Relaxed structures: Pm-3m PrMg(100) on Pnma TiSi(110)

8 cells of PrMg(100) on 3 of TiSi(110), with [010] along [1-10]; the film is strained by −4.3% and −4.8% in the plane and +7.9% along its normal. The learned potential PET-MAD placed the film on the substrate, for up to three pairs of terminations. DFT then relaxed up to 6 Å on each side of the interface, with the rest of the substrate held and the rest of the film rigid, and the same atoms of each slab alone.

The interface (24 Mg, 24 Pr, 48 Si and 48 Ti atoms), relaxed in r2SCAN+rVV10:
144
Lattice="0 7.4433 0 -14.9643 0 0 0 0 38.4" pbc="T T F"
Ti -13.018 5.649 7.02
Ti -8.03 5.649 7.02
Ti -3.042 5.649 7.02
Si -10.524 4.837 7.091
Si -5.536 4.837 7.091
Si -0.548 4.837 7.091
Si -13.182 0.673 7.316
Si -8.194 0.673 7.316
Si -3.206 0.673 7.316
Ti -10.599 7.326 7.97
Ti -5.611 7.326 7.97
Ti -0.623 7.326 7.97
Ti -14.327 2.788 8.397
Ti -9.339 2.788 8.397
Ti -4.351 2.788 8.397
Si -11.782 2.088 8.567
Si -6.794 2.088 8.567
Si -1.806 2.088 8.567
Si -14.282 5.229 9.08
Si -9.294 5.229 9.08
Si -4.306 5.229 9.08
Ti -11.848 4.489 9.454
Ti -6.86 4.489 9.454
Ti -1.872 4.489 9.454
Ti -13.114 7.371 9.898
Ti -8.126 7.371 9.898
Ti -3.138 7.371 9.898
Si -10.722 6.614 10.361
Si -5.734 6.614 10.361
Si -0.746 6.614 10.361
Si -13.161 2.362 10.595
Si -8.173 2.362 10.595
Si -3.185 2.362 10.595
Ti -10.61 1.622 10.999
Ti -5.622 1.622 10.999
Ti -0.634 1.622 10.999
Ti -14.329 4.475 11.506
Ti -9.341 4.475 11.506
Ti -4.353 4.475 11.506
Si -11.75 3.738 11.902
Si -6.762 3.738 11.902
Si -1.774 3.738 11.902
Si -14.242 6.939 12.172
Si -9.254 6.939 12.172
Si -4.266 6.939 12.172
Ti -11.831 6.191 12.59
Ti -6.843 6.191 12.59
Ti -1.855 6.191 12.59
Ti -13.11 1.627 13.06
Ti -8.121 1.627 13.06
Ti -3.133 1.627 13.06
Si -10.691 0.867 13.495
Si -5.698 0.872 13.48
Si -0.723 0.871 13.475
Si -13.181 4.104 13.767
Si -8.203 4.089 13.779
Si -3.213 4.088 13.776
Ti -0.633 3.363 14.13
Ti -10.618 3.343 14.171
Ti -5.627 3.345 14.153
Ti -14.325 6.224 14.665
Ti -9.341 6.221 14.683
Ti -4.354 6.219 14.672
Si -11.765 5.484 15.082
Si -6.79 5.476 15.064
Si -1.802 5.488 15.055
Si -9.239 1.24 15.342
Si -4.228 1.247 15.322
Si -14.205 1.264 15.269
Ti -11.815 0.482 15.838
Ti -6.828 0.48 15.791
Ti -1.823 0.479 15.82
Ti -13.083 3.394 16.214
Ti -8.09 3.36 16.257
Ti -3.117 3.406 16.271
Si -0.684 2.647 16.531
Si -10.638 2.645 16.626
Si -5.633 2.632 16.581
Si -13.145 5.831 17.048
Si -8.159 5.779 17.067
Si -3.129 5.86 17.062
Ti -5.562 5.081 17.214
Ti -0.626 5.109 17.214
Ti -10.613 5.104 17.315
Ti -14.295 0.585 17.619
Ti -4.295 0.559 17.75
Ti -9.357 0.519 17.778
Si -6.663 7.125 18.314
Si -14.38 3.01 18.466
Si -1.618 7.232 18.52
Ti -6.975 2.095 18.551
Si -11.818 7.207 18.556
Ti -11.952 2.337 18.707
Ti -1.934 2.349 18.651
Si -9.407 3.015 18.702
Si -4.517 2.979 18.703
Pr -7.253 4.765 20.032
Pr -14.103 5.309 20.045
Pr -3.217 5.168 20.074
Pr -10.619 4.995 20.681
Pr -14.347 1.17 20.761
Pr -10.296 1.114 20.949
Pr -3.292 1.195 20.902
Pr -6.794 0.808 21.114
Mg -1.273 3.321 22.442
Mg -12.495 3.131 22.616
Mg -5.089 3.325 22.701
Mg -1.226 6.539 22.709
Mg -12.54 6.641 22.832
Mg -8.596 3.207 22.853
Mg -8.642 6.436 22.944
Mg -4.936 6.409 22.851
Pr -3.103 1.179 24.695
Pr -10.581 1.139 24.769
Pr -6.8 1.143 24.82
Pr -14.397 1.199 24.78
Pr -14.353 4.828 24.86
Pr -10.627 4.816 24.934
Pr -3.059 4.795 24.926
Pr -6.803 4.843 25.065
Mg -12.454 2.987 26.963
Mg -8.713 2.987 26.963
Mg -4.972 2.987 26.963
Mg -1.231 2.987 26.963
Mg -12.454 6.709 26.963
Mg -8.713 6.709 26.963
Mg -4.972 6.709 26.963
Mg -1.231 6.709 26.963
Pr -14.329 1.127 29.151
Pr -10.588 1.127 29.151
Pr -6.847 1.127 29.151
Pr -3.106 1.127 29.151
Pr -14.329 4.849 29.151
Pr -10.588 4.849 29.151
Pr -6.847 4.849 29.151
Pr -3.106 4.849 29.151
Mg -12.457 2.985 31.335
Mg -8.716 2.985 31.335
Mg -4.975 2.985 31.335
Mg -1.234 2.985 31.335
Mg -12.457 6.707 31.335
Mg -8.716 6.707 31.335
Mg -4.975 6.707 31.335
Mg -1.234 6.707 31.335

The strained slab of Pm-3m PrMg(100) alone (24 Mg and 24 Pr atoms), relaxed in r2SCAN+rVV10:
48
Lattice="0 7.4433 0 -14.9643 0 0 0 0 24" pbc="T T F"
Pr -14.368 1.081 6.879
Pr -10.627 1.081 6.879
Pr -6.886 1.081 6.879
Pr -3.145 1.081 6.879
Pr -14.368 4.803 6.879
Pr -10.627 4.803 6.879
Pr -6.886 4.803 6.879
Pr -3.145 4.803 6.879
Mg -12.498 2.942 8.853
Mg -8.757 2.942 8.853
Mg -5.016 2.942 8.853
Mg -1.275 2.942 8.853
Mg -12.498 6.663 8.853
Mg -8.757 6.663 8.853
Mg -5.016 6.663 8.853
Mg -1.275 6.663 8.853
Pr -14.368 1.081 10.898
Pr -10.627 1.081 10.898
Pr -6.886 1.081 10.898
Pr -3.145 1.081 10.898
Pr -14.368 4.803 10.898
Pr -10.627 4.803 10.898
Pr -6.886 4.803 10.898
Pr -3.145 4.803 10.898
Mg -12.497 2.942 12.991
Mg -8.756 2.942 12.991
Mg -5.015 2.942 12.991
Mg -1.274 2.942 12.991
Mg -12.497 6.663 12.991
Mg -8.756 6.663 12.991
Mg -5.015 6.663 12.991
Mg -1.274 6.663 12.991
Pr -14.371 1.081 15.179
Pr -10.63 1.081 15.179
Pr -6.889 1.081 15.179
Pr -3.148 1.081 15.179
Pr -14.371 4.803 15.179
Pr -10.63 4.803 15.179
Pr -6.889 4.803 15.179
Pr -3.148 4.803 15.179
Mg -12.5 2.939 17.363
Mg -8.759 2.939 17.363
Mg -5.018 2.939 17.363
Mg -1.277 2.939 17.363
Mg -12.5 6.661 17.363
Mg -8.759 6.661 17.363
Mg -5.018 6.661 17.363
Mg -1.277 6.661 17.363

The interface (24 Mg, 24 Pr, 48 Si and 48 Ti atoms), relaxed in r2SCAN+rVV10:
144
Lattice="0 7.4433 0 -14.9643 0 0 0 0 38.4" pbc="T T F"
Si -13.129 0.611 6.822
Si -8.141 0.611 6.822
Si -3.152 0.611 6.822
Ti -10.615 0.014 7.439
Ti -5.627 0.014 7.439
Ti -0.639 0.014 7.439
Ti -14.362 2.746 7.94
Ti -9.374 2.746 7.94
Ti -4.386 2.746 7.94
Si -11.831 2.145 8.023
Si -6.843 2.145 8.023
Si -1.855 2.145 8.023
Si -14.331 5.261 8.293
Si -9.343 5.261 8.293
Si -4.355 5.261 8.293
Ti -11.873 4.509 8.951
Ti -6.884 4.509 8.951
Ti -1.896 4.509 8.951
Ti -13.111 7.362 9.35
Ti -8.123 7.362 9.35
Ti -3.135 7.362 9.35
Si -10.696 6.593 9.77
Si -5.708 6.593 9.77
Si -0.72 6.593 9.77
Si -13.149 2.371 10.074
Si -8.161 2.371 10.074
Si -3.172 2.371 10.074
Ti -10.604 1.622 10.447
Ti -5.616 1.622 10.447
Ti -0.628 1.622 10.447
Ti -14.319 4.509 10.889
Ti -9.331 4.509 10.889
Ti -4.343 4.509 10.889
Si -11.732 3.751 11.355
Si -6.744 3.751 11.355
Si -1.756 3.751 11.355
Si -14.239 6.955 11.622
Si -9.251 6.955 11.622
Si -4.263 6.955 11.622
Ti -11.835 6.202 12.042
Ti -6.847 6.202 12.042
Ti -1.859 6.202 12.042
Ti -13.11 1.627 12.494
Ti -8.121 1.627 12.494
Ti -3.133 1.627 12.494
Si -10.698 0.879 12.911
Si -5.71 0.879 12.911
Si -0.722 0.879 12.911
Si -13.192 4.101 13.19
Si -8.204 4.101 13.19
Si -3.216 4.101 13.19
Ti -10.616 3.353 13.607
Ti -5.627 3.353 13.607
Ti -0.639 3.353 13.607
Ti -14.324 6.233 14.068
Ti -9.329 6.244 14.051
Ti -4.336 6.236 14.087
Si -11.736 5.482 14.508
Si -6.746 5.478 14.492
Si -1.773 5.474 14.517
Si -9.246 1.29 14.727
Si -14.239 1.258 14.795
Si -4.259 1.265 14.759
Ti -11.803 0.527 15.241
Ti -6.831 0.512 15.216
Ti -1.85 0.497 15.228
Ti -13.107 3.408 15.702
Ti -8.114 3.408 15.686
Ti -3.119 3.384 15.699
Si -0.689 2.634 16.102
Si -10.668 2.685 16.053
Si -5.689 2.654 16.056
Si -13.17 5.915 16.316
Si -8.192 5.909 16.287
Si -3.208 5.849 16.386
Ti -10.582 5.148 16.817
Ti -5.635 5.125 16.793
Ti -0.616 5.125 16.804
Ti -9.348 0.567 17.076
Ti -4.394 0.527 17.162
Ti -14.329 0.511 17.265
Si -11.764 7.246 17.843
Si -6.871 7.218 17.811
Si -1.859 7.232 17.761
Si -9.31 2.919 18.042
Si -4.348 2.914 18.043
Si -14.266 2.862 18.14
Ti -11.797 2.33 18.241
Ti -6.887 2.257 18.214
Ti -1.907 2.279 18.298
Ti -8.121 5.031 18.571
Ti -13.083 5.056 18.592
Ti -3.106 4.975 18.788
Si -5.844 4.371 19.281
Si -0.609 4.438 19.291
Si -10.686 4.495 19.439
Pr -9.312 7.183 20.117
Pr -5.176 6.974 20.265
Pr -1.213 6.984 20.613
Pr -12.74 7.16 20.789
Pr -8.526 3.059 20.998
Pr -4.498 2.717 21.07
Pr -12.874 3.122 21.057
Pr -1.421 3.018 21.661
Mg -10.655 5.07 22.706
Mg -6.803 5.197 22.721
Mg -3.35 5.297 22.845
Mg -6.83 0.969 22.871
Mg -10.658 1.187 22.894
Mg -14.409 5.192 23.135
Mg -3.212 0.83 23.213
Mg -14.455 1.017 23.261
Pr -8.773 3.109 24.915
Pr -5.101 3.118 24.95
Pr -12.51 3.11 25.013
Pr -8.802 6.76 24.967
Pr -1.406 3.123 25.076
Pr -1.328 6.748 25.243
Pr -12.423 6.784 25.187
Pr -5.158 6.779 25.235
Mg -14.421 1.213 27.178
Mg -10.68 1.213 27.178
Mg -6.939 1.213 27.178
Mg -3.198 1.213 27.178
Mg -14.421 4.934 27.178
Mg -10.68 4.934 27.178
Mg -6.939 4.934 27.178
Mg -3.198 4.934 27.178
Pr -12.554 3.074 29.366
Pr -8.813 3.074 29.366
Pr -5.072 3.074 29.366
Pr -1.331 3.074 29.366
Pr -12.554 6.795 29.366
Pr -8.813 6.795 29.366
Pr -5.072 6.795 29.366
Pr -1.331 6.795 29.366
Mg -14.424 1.21 31.551
Mg -10.683 1.21 31.551
Mg -6.942 1.21 31.551
Mg -3.201 1.21 31.551
Mg -14.424 4.932 31.551
Mg -10.683 4.932 31.551
Mg -6.942 4.932 31.551
Mg -3.201 4.932 31.551

The interface (24 Mg, 24 Pr, 48 Si and 48 Ti atoms), relaxed in r2SCAN+rVV10:
144
Lattice="0 7.4433 0 -14.9643 0 0 0 0 38.4" pbc="T T F"
Si -13.129 0.611 7.132
Si -8.141 0.611 7.132
Si -3.152 0.611 7.132
Ti -10.615 0.014 7.749
Ti -5.627 0.014 7.749
Ti -0.639 0.014 7.749
Ti -14.362 2.746 8.25
Ti -9.374 2.746 8.25
Ti -4.386 2.746 8.25
Si -11.831 2.145 8.333
Si -6.843 2.145 8.333
Si -1.855 2.145 8.333
Si -14.331 5.261 8.603
Si -9.343 5.261 8.603
Si -4.355 5.261 8.603
Ti -11.873 4.509 9.261
Ti -6.884 4.509 9.261
Ti -1.896 4.509 9.261
Ti -13.111 7.362 9.66
Ti -8.123 7.362 9.66
Ti -3.135 7.362 9.66
Si -10.696 6.593 10.08
Si -5.708 6.593 10.08
Si -0.72 6.593 10.08
Si -13.149 2.371 10.384
Si -8.161 2.371 10.384
Si -3.172 2.371 10.384
Ti -10.604 1.622 10.758
Ti -5.616 1.622 10.758
Ti -0.628 1.622 10.758
Ti -14.319 4.509 11.199
Ti -9.331 4.509 11.199
Ti -4.343 4.509 11.199
Si -11.732 3.751 11.665
Si -6.744 3.751 11.665
Si -1.756 3.751 11.665
Si -14.239 6.955 11.932
Si -9.251 6.955 11.932
Si -4.263 6.955 11.932
Ti -11.835 6.202 12.352
Ti -6.847 6.202 12.352
Ti -1.859 6.202 12.352
Ti -13.11 1.627 12.804
Ti -8.121 1.627 12.804
Ti -3.133 1.627 12.804
Si -10.698 0.879 13.221
Si -5.71 0.879 13.221
Si -0.722 0.879 13.221
Si -13.192 4.101 13.5
Si -8.204 4.101 13.5
Si -3.216 4.101 13.5
Ti -10.616 3.353 13.917
Ti -5.627 3.353 13.917
Ti -0.639 3.353 13.917
Ti -14.324 6.23 14.387
Ti -9.33 6.235 14.389
Ti -4.342 6.238 14.395
Si -11.749 5.477 14.82
Si -6.751 5.48 14.828
Si -1.77 5.473 14.833
Si -14.237 1.256 15.077
Si -9.246 1.271 15.064
Si -4.267 1.269 15.074
Ti -11.818 0.497 15.544
Ti -6.83 0.501 15.526
Ti -1.85 0.502 15.523
Ti -13.109 3.391 15.991
Ti -8.114 3.411 15.964
Ti -3.12 3.389 15.977
Si -0.687 2.641 16.383
Si -10.692 2.655 16.361
Si -5.714 2.659 16.381
Si -13.195 5.87 16.656
Si -8.191 5.888 16.669
Si -3.223 5.864 16.687
Ti -10.602 5.131 17.116
Ti -0.63 5.089 17.148
Ti -5.63 5.147 17.171
Ti -14.34 0.518 17.515
Ti -9.354 0.563 17.475
Ti -4.376 0.558 17.495
Si -1.837 7.226 18.035
Si -11.817 7.201 18.117
Si -6.854 7.262 18.088
Si -9.28 2.999 18.231
Si -4.316 2.981 18.259
Si -14.268 2.882 18.359
Ti -11.797 2.267 18.591
Ti -6.881 2.3 18.622
Ti -1.904 2.271 18.551
Ti -13.064 5 18.978
Ti -8.071 5.059 19.036
Ti -3.064 5 19.061
Si -10.663 4.428 19.61
Si -5.663 4.4 19.709
Si -0.588 4.437 19.718
Mg -10.017 6.974 20.222
Mg -5.292 6.873 20.275
Mg -1.475 7.122 20.631
Mg -13.122 7.37 20.596
Mg -4.633 2.204 20.715
Mg -9.318 2.368 20.719
Mg -13.395 2.841 20.981
Mg -1.661 2.677 21.41
Pr -7.215 4.394 22.32
Pr -11.043 4.76 22.556
Pr -3.771 4.814 22.62
Pr -7.342 0.668 22.74
Pr -14.852 5.049 22.773
Pr -11.189 0.962 23.142
Pr -3.556 0.686 23.21
Pr -14.76 0.937 23.399
Mg -5.511 2.802 24.895
Mg -9.125 2.85 24.86
Mg -1.806 3.018 24.861
Mg -9.169 6.374 24.93
Mg -12.932 3.079 24.963
Mg -5.609 6.343 24.977
Mg -12.865 6.332 25.095
Mg -1.77 6.324 25.124
Pr -14.828 0.905 27.084
Pr -11.087 0.905 27.084
Pr -7.346 0.905 27.084
Pr -3.605 0.905 27.084
Pr -14.828 4.627 27.084
Pr -11.087 4.627 27.084
Pr -7.346 4.627 27.084
Pr -3.605 4.627 27.084
Mg -12.953 2.765 29.243
Mg -9.212 2.765 29.243
Mg -5.471 2.765 29.243
Mg -1.73 2.765 29.243
Mg -12.953 6.487 29.243
Mg -9.212 6.487 29.243
Mg -5.471 6.487 29.243
Mg -1.73 6.487 29.243
Pr -14.827 0.904 31.264
Pr -11.086 0.904 31.264
Pr -7.345 0.904 31.264
Pr -3.603 0.904 31.264
Pr -14.827 4.626 31.264
Pr -11.086 4.626 31.264
Pr -7.345 4.626 31.264
Pr -3.603 4.626 31.264

The strained slab of Pm-3m PrMg(100) alone (24 Mg and 24 Pr atoms), relaxed in r2SCAN+rVV10:
48
Lattice="0 7.4433 0 -14.9643 0 0 0 0 24" pbc="T T F"
Mg -12.949 2.626 6.822
Mg -9.208 2.626 6.822
Mg -5.467 2.626 6.822
Mg -1.726 2.626 6.822
Mg -12.949 6.348 6.822
Mg -9.208 6.348 6.822
Mg -5.467 6.348 6.822
Mg -1.726 6.348 6.822
Pr -14.819 0.765 9.016
Pr -11.078 0.765 9.016
Pr -7.337 0.765 9.016
Pr -3.596 0.765 9.016
Pr -14.819 4.487 9.016
Pr -11.078 4.487 9.016
Pr -7.337 4.487 9.016
Pr -3.596 4.487 9.016
Mg -12.949 2.626 11.101
Mg -9.208 2.626 11.101
Mg -5.467 2.626 11.101
Mg -1.726 2.626 11.101
Mg -12.949 6.348 11.101
Mg -9.208 6.348 11.101
Mg -5.467 6.348 11.101
Mg -1.726 6.348 11.101
Pr -14.819 0.766 13.183
Pr -11.079 0.766 13.183
Pr -7.337 0.766 13.183
Pr -3.596 0.766 13.183
Pr -14.819 4.487 13.183
Pr -11.079 4.487 13.183
Pr -7.337 4.487 13.183
Pr -3.596 4.487 13.183
Mg -12.944 2.626 15.341
Mg -9.203 2.626 15.341
Mg -5.462 2.626 15.341
Mg -1.721 2.626 15.341
Mg -12.944 6.347 15.341
Mg -9.203 6.347 15.341
Mg -5.462 6.347 15.341
Mg -1.721 6.347 15.341
Pr -14.818 0.765 17.363
Pr -11.077 0.765 17.363
Pr -7.336 0.765 17.363
Pr -3.595 0.765 17.363
Pr -14.818 4.487 17.363
Pr -11.077 4.487 17.363
Pr -7.336 4.487 17.363
Pr -3.595 4.487 17.363
